Relaxed surfaces of AsP2B3 (Imm2)

Miller indices refer to the conventional cell with roughly a = 9.8 Å, b = 3.3 Å, c = 4.6 Å. A slab's termination, or an adsorbate's site, needn't be the most stable one. Unless it was free, the lattice is the bulk crystal's, which may come from another functional.

A (100) slab (3 As, 9 B and 6 P atoms), relaxed in r2SCAN+rVV10 with the first 6 atoms held:
18
Lattice="3.2596 0 0 0 4.6117 0 0 0 26.9082" pbc="T T F"
P 1.63 2.306 11.829
B 0 1.19 11.879
P 0 0.001 13.439
B 1.63 3.496 13.389
B 0 1.069 15.079
As 1.63 2.296 15.079
P 0 0.04 6.834
B 1.63 3.728 7.309
B 0 1.192 8.489
P 1.63 2.279 8.535
B 1.63 3.385 10.192
As 0 4.61 10.187
P 0 0.005 16.733
B 1.63 3.505 16.754
B 0 1.196 18.293
P 1.63 2.287 18.324
B 1.63 3.678 19.597
As 0 0.084 20.165

A (010) slab (7 As, 21 B and 14 P atoms), relaxed in r2SCAN+rVV10:
42
Lattice="4.6117 0 0 0 9.7787 0 0 0 23.6588" pbc="T T F"
As 4.584 0 6.707
P 4.583 3.251 6.834
P 4.583 6.528 6.834
B 0.958 1.683 7.307
B 0.873 4.889 7.256
B 0.958 8.095 7.307
B 3.428 0 8.526
As 2.379 4.889 8.539
P 2.371 1.632 8.579
B 3.534 3.194 8.572
B 3.534 6.584 8.572
P 2.371 8.147 8.579
As 0.032 0 10.182
B 1.232 1.684 10.217
P 0.046 3.247 10.195
B 1.107 4.889 10.193
P 0.046 6.531 10.195
B 1.232 8.095 10.217
B 3.425 0 11.829
P 2.359 1.637 11.829
B 3.547 3.2 11.829
As 2.347 4.889 11.829
B 3.547 6.578 11.829
P 2.359 8.142 11.829
B 1.232 1.684 13.442
B 1.232 8.095 13.442
As 0.032 0 13.477
P 0.046 3.247 13.464
B 1.107 4.889 13.465
P 0.046 6.531 13.464
B 3.428 0 15.133
P 2.371 1.632 15.08
B 3.534 3.194 15.086
As 2.379 4.889 15.12
B 3.534 6.584 15.086
P 2.371 8.147 15.08
B 0.958 1.683 16.351
B 0.873 4.889 16.403
B 0.958 8.095 16.351
P 4.583 3.251 16.825
P 4.583 6.528 16.825
As 4.584 0 16.952

A (001) slab (10 As, 30 B and 20 P atoms), relaxed in r2SCAN+rVV10 with the first 18 atoms held:
60
Lattice="6.5192 0 0 0 9.7787 0 0 0 25.2886" pbc="T T F"
B 1.63 0 11.431
B 4.889 0 11.431
B 1.63 3.2 11.552
B 4.889 3.2 11.552
B 1.63 6.579 11.552
B 4.889 6.579 11.552
As 0 0 12.658
As 3.26 0 12.658
P 0 3.25 12.668
P 3.26 3.25 12.668
P 0 6.529 12.668
P 3.26 6.529 12.668
B 0 4.889 13.737
B 3.26 4.889 13.737
B 0 1.69 13.858
B 3.26 1.69 13.858
B 0 8.089 13.858
B 3.26 8.089 13.858
B 1.63 4.05 7.378
B 4.889 4.045 7.386
B 1.63 5.728 7.379
B 4.889 5.732 7.387
As 0.33 0 7.872
As 2.93 0 7.872
P 0.004 3.266 8.044
P 3.256 3.266 8.044
P 0.003 6.511 8.045
P 3.256 6.511 8.045
B 0.035 1.634 9.173
B 3.225 1.634 9.173
B 0 4.888 9.246
B 3.26 4.888 9.246
B 0.034 8.144 9.174
B 3.225 8.144 9.174
P 4.889 1.62 10.293
P 1.63 1.658 10.34
P 1.63 8.121 10.34
P 4.889 8.159 10.294
As 1.63 4.89 10.449
As 4.889 4.89 10.449
As 4.889 4.867 14.914
P 4.889 8.15 14.904
P 1.63 8.165 14.938
P 4.889 1.587 15.04
As 1.63 4.925 14.973
P 1.63 1.65 15.097
B 4.889 6.593 16.047
B 1.63 6.634 16.126
B 1.63 9.695 16.122
B 4.889 9.665 16.099
B 4.889 3.185 16.187
B 1.63 3.319 16.282
P 3.269 6.849 17.182
P 6.51 6.849 17.182
P 3.319 3.516 17.32
P 6.46 3.516 17.32
As 3.278 9.396 17.461
As 6.501 9.396 17.461
B 4.032 5.21 17.864
B 5.747 5.21 17.864

A (312) slab (7 As, 21 B and 14 P atoms), relaxed in r2SCAN+rVV10 with the first 18 atoms held:
42
Lattice="5.6461 0 0 0.0016 7.9855 0 0 0 23.7762" pbc="T T F"
B 4.74 4.706 10.2
B 2.756 1.975 10.256
As 4.709 2.667 10.253
P 0.95 5.323 10.265
B 0.979 7.298 10.316
P 2.815 7.985 10.255
B 3.799 7.367 11.83
B 0.036 1.974 11.946
P 1.873 2.66 11.885
B 1.815 4.636 11.886
As 3.768 5.328 11.883
P 0.009 7.984 11.895
As 2.826 0.004 13.513
B 2.856 2.043 13.461
P 4.713 2.66 13.525
P 0.932 5.322 13.515
B 0.874 7.297 13.516
B 4.742 4.635 13.576
As 1.04 5.217 6.768
P 2.897 0 6.879
P 4.703 2.659 6.9
B 1.226 7.164 7.284
B 3.025 1.862 7.389
B 4.864 4.51 7.36
B 0.027 2.034 8.554
P 1.851 2.69 8.632
P 3.728 5.354 8.626
B 3.704 7.31 8.618
As 5.643 7.984 8.603
B 1.911 4.644 8.677
P 5.616 0.005 15.149
B 5.583 1.963 15.144
B 1.898 4.728 15.121
As 1.854 2.694 15.155
P 3.748 5.336 15.162
B 3.805 7.287 15.209
B 4.865 4.47 16.423
B 1.161 7.23 16.417
B 3.077 1.812 16.45
P 4.755 2.606 16.889
P 2.88 7.944 16.891
As 0.996 5.297 17.003

A (411) slab (6 As, 18 B and 12 P atoms), relaxed in r2SCAN+rVV10 with the first 14 atoms held:
36
Lattice="5.6474 0 0 0.9391 7.2282 0 0 0 24.4958" pbc="T T F"
B 4.738 3.005 10.354
P 1.885 0.495 10.541
B 0.032 0.023 11.042
As 3.758 4.658 11.13
B 1.815 4.2 11.551
P 4.709 1.584 11.727
B 2.856 1.045 12.154
P 0.943 5.763 12.342
B 4.738 5.291 12.843
As 1.877 2.698 12.93
B 5.581 2.239 13.352
P 3.767 6.852 13.527
B 1.914 6.313 13.955
P 4.709 3.803 14.142
P 5.729 4.044 7.041
As 0.859 1.759 7.329
B 4.009 4.042 7.805
P 2.856 5.549 8.035
B 4.902 1.08 8.257
B 1.049 4.921 8.553
P 3.666 2.421 8.741
B 1.849 1.983 9.255
As 5.682 6.589 9.276
B 3.714 6.165 9.716
P 0.936 3.551 9.949
B 2.867 3.339 14.599
As 5.559 0.694 14.759
B 3.606 0.222 15.226
P 1.883 4.889 15.319
B 5.719 4.376 15.753
P 2.73 1.829 15.956
B 0.823 1.727 16.193
B 3.213 4.745 16.665
As 4.745 6.007 16.724
B 3.707 3.123 16.937
P 5.585 3.022 17.232

A (112) slab (12 As, 36 B and 24 P atoms), relaxed in r2SCAN+rVV10 with the first 28 atoms held:
72
Lattice="7.289 0 0 2.9139 10.9098 0 0 0 24.9908" pbc="T T F"
P 3.65 0.009 10.637
P 5.107 5.464 10.637
B 6.587 4.154 10.657
B 8.044 9.609 10.657
B 4.32 1.731 11.296
P 2.907 3.112 11.257
B 5.777 7.186 11.296
P 4.364 8.567 11.257
B 3.669 4.83 11.804
B 5.126 10.285 11.804
As 0.731 0.776 11.863
As 2.188 6.231 11.863
B 1.485 2.596 12.505
P 7.294 3.906 12.486
B 2.942 8.051 12.505
P 8.751 9.361 12.486
B 6.507 0.173 13.144
P 5.094 1.554 13.106
B 7.964 5.628 13.144
P 6.551 7.009 13.106
B 5.856 3.272 13.652
As 4.374 4.673 13.712
B 7.313 8.727 13.652
As 5.831 10.128 13.712
P 2.191 2.348 14.334
P 3.648 7.803 14.334
B 3.671 1.039 14.354
B 5.128 6.493 14.354
P 8.022 8.504 6.971
P 4.345 0.69 7.441
P 5.896 6.236 7.579
B 8.822 6.906 7.591
As 3.561 3.9 7.944
B 7.648 5.66 7.873
B 8.439 10.139 7.871
B 6.394 8.066 7.962
As 4.932 9.452 8.025
B 4.728 2.316 8.34
B 2.892 0.251 8.797
P 1.473 1.58 8.784
B 4.456 5.615 8.794
P 2.994 6.959 8.814
B 2.169 3.28 9.432
P 8.061 4.646 9.439
B 3.611 8.726 9.432
P 9.518 10.106 9.44
B 7.334 0.939 9.928
As 5.848 2.336 9.996
B 8.759 6.413 9.974
As 7.23 7.839 9.991
B 2.834 4.086 14.945
P 8.729 5.471 14.932
P 0.015 0.008 14.97
B 4.307 9.524 14.989
B 0.788 1.708 15.549
B 2.245 7.136 15.539
As 6.627 3.143 15.602
As 8.069 8.564 15.629
B 8.689 10.42 15.937
B 7.352 4.993 16.234
P 5.832 6.276 16.226
P 4.437 0.79 16.266
B 6.326 8.103 16.495
B 5.02 2.54 16.573
P 3.728 3.85 16.825
P 4.998 9.37 16.907
B 2.782 0.245 17.028
B 4.22 5.663 17.049
As 1.349 1.538 17.623
B 2.067 3.442 17.6
As 2.685 6.771 17.614
P 8.345 4.977 17.977

A (211) slab (10 As, 30 B and 20 P atoms), relaxed in r2SCAN+rVV10 with the first 24 atoms held:
60
Lattice="5.6461 0 0 1.885 11.1364 0 0 0 25.8116" pbc="T T F"
B 2.756 1.412 10.869
B 3.699 6.98 10.869
As 4.709 2.075 11.069
As 5.652 7.643 11.069
B 4.74 4.04 11.616
B 5.682 9.608 11.616
P 0.95 4.611 11.858
P 1.893 10.179 11.858
B 5.683 0.917 12.485
B 6.625 6.485 12.485
P 1.873 1.591 12.628
P 2.815 7.159 12.628
B 1.815 3.479 13.207
B 2.758 9.048 13.207
As 3.768 4.142 13.407
As 4.711 9.71 13.407
B 2.856 0.539 13.954
B 3.799 6.107 13.954
P 4.713 1.11 14.196
P 5.655 6.678 14.196
B 4.742 2.984 14.823
B 5.684 8.552 14.823
P 0.932 3.658 14.966
P 1.874 9.226 14.966
P 2.926 0.433 7.108
B 3.398 10.407 7.586
P 4.695 3.01 7.85
P 5.664 8.611 7.916
B 3.823 8.793 8.042
B 3.009 2.108 8.08
As 1.02 5.52 8.512
B 5.662 10.478 8.55
As 1.934 11.123 8.727
B 4.86 4.651 8.827
B 5.688 1.952 9.246
B 6.569 7.485 9.247
P 1.853 2.569 9.525
P 2.779 8.113 9.519
B 1.894 4.433 10.128
B 2.881 9.992 10.202
P 3.72 5.109 10.294
P 4.726 10.67 10.308
B 6.521 5.548 15.518
B 7.467 11.1 15.537
As 2.81 6.235 15.706
As 1.859 0.667 15.77
B 1.885 2.621 16.342
B 2.844 8.182 16.338
P 3.716 3.226 16.566
P 4.722 8.767 16.569
B 4.992 10.656 16.819
B 3.704 5.103 17.143
P 5.524 5.719 17.295
P 4.781 0.133 17.42
B 4.869 2.065 17.518
B 5.846 7.57 17.548
As 1.001 2.666 18.309
B 1.11 4.688 18.272
As 1.993 7.955 18.294
P 2.649 5.625 18.78
